Relaxed structures: Pm-3m YPt3(111) on Im-3m Na(111)

1 cell of YPt3(111) on 1 of Na(111), with [1-10] along [10-1]; the film is strained by +2.3% and +2.3% in the plane and −1.7% along its normal. The learned potential PET-MAD placed the film on the substrate, for up to three pairs of terminations. DFT then relaxed up to 6 Å on each side of the interface, with the rest of the substrate held and the rest of the film rigid, and the same atoms of each slab alone.

The interface (10 Na, 15 Pt and 5 Y atoms), relaxed in r2SCAN+rVV10:
30
Lattice="5.9162 0 0 -2.9581 5.1236 0 0 0 35.84" pbc="T T F"
Na 0.008 0.001 7.046
Na 2.958 1.712 8.235
Na -0.002 3.417 9.217
Na 2.955 5.123 10.521
Na 2.955 1.707 11.77
Na 0 3.416 13.123
Na 5.911 0.003 13.894
Na 2.953 1.714 15.464
Na -0.004 3.418 17.07
Na 2.954 5.122 17.198
Y 2.96 1.702 19.409
Pt 0.002 1.744 19.464
Pt -1.453 4.25 19.462
Pt 1.444 4.242 19.464
Y 5.904 0.002 21.719
Pt 2.945 0.017 21.755
Pt 1.495 2.547 21.753
Pt 4.411 2.556 21.755
Pt 1.473 0.852 24.055
Pt 4.431 0.852 24.055
Y -0.006 3.414 24.055
Pt 2.952 3.414 24.055
Pt -0.007 1.679 26.358
Y 2.951 1.707 26.362
Pt -1.512 4.284 26.359
Pt 1.499 4.286 26.358
Pt 2.953 0.016 28.622
Pt 1.483 2.558 28.624
Pt 4.421 2.56 28.623
Y 5.908 0.003 28.8

The slab of Im-3m Na(111) alone (10 Na atoms), relaxed in r2SCAN+rVV10:
10
Lattice="5.9162 0 0 -2.9581 5.1236 0 0 0 24" pbc="T T F"
Na 0.008 0.001 6.717
Na 2.958 1.712 7.905
Na -0.002 3.417 8.888
Na 2.955 5.123 10.192
Na 2.955 1.707 11.441
Na -0.001 3.413 12.468
Na 0.001 0 13.782
Na 2.957 1.709 15.101
Na 0.004 3.418 15.995
Na 0.002 0.002 17.283

The strained slab of Pm-3m YPt3(111) alone (15 Pt and 5 Y atoms), relaxed in r2SCAN+rVV10:
20
Lattice="5.9162 0 0 -2.9581 5.1236 0 0 0 23.04" pbc="T T F"
Y 2.957 1.704 6.81
Pt -0.002 1.702 6.98
Pt -1.493 4.273 6.975
Pt 1.478 4.266 6.98
Pt 2.95 0.021 9.217
Pt 1.498 2.544 9.213
Pt 4.41 2.549 9.216
Y 2.949 5.122 9.214
Pt 1.471 0.852 11.52
Pt 4.429 0.852 11.52
Y -0.008 3.413 11.52
Pt 2.95 3.413 11.52
Pt -0.009 1.679 13.823
Y 2.948 1.706 13.828
Pt -1.514 4.284 13.824
Pt 1.496 4.285 13.824
Pt 2.95 0.015 16.088
Pt 1.481 2.557 16.09
Pt 4.419 2.559 16.088
Y 5.906 0.003 16.266
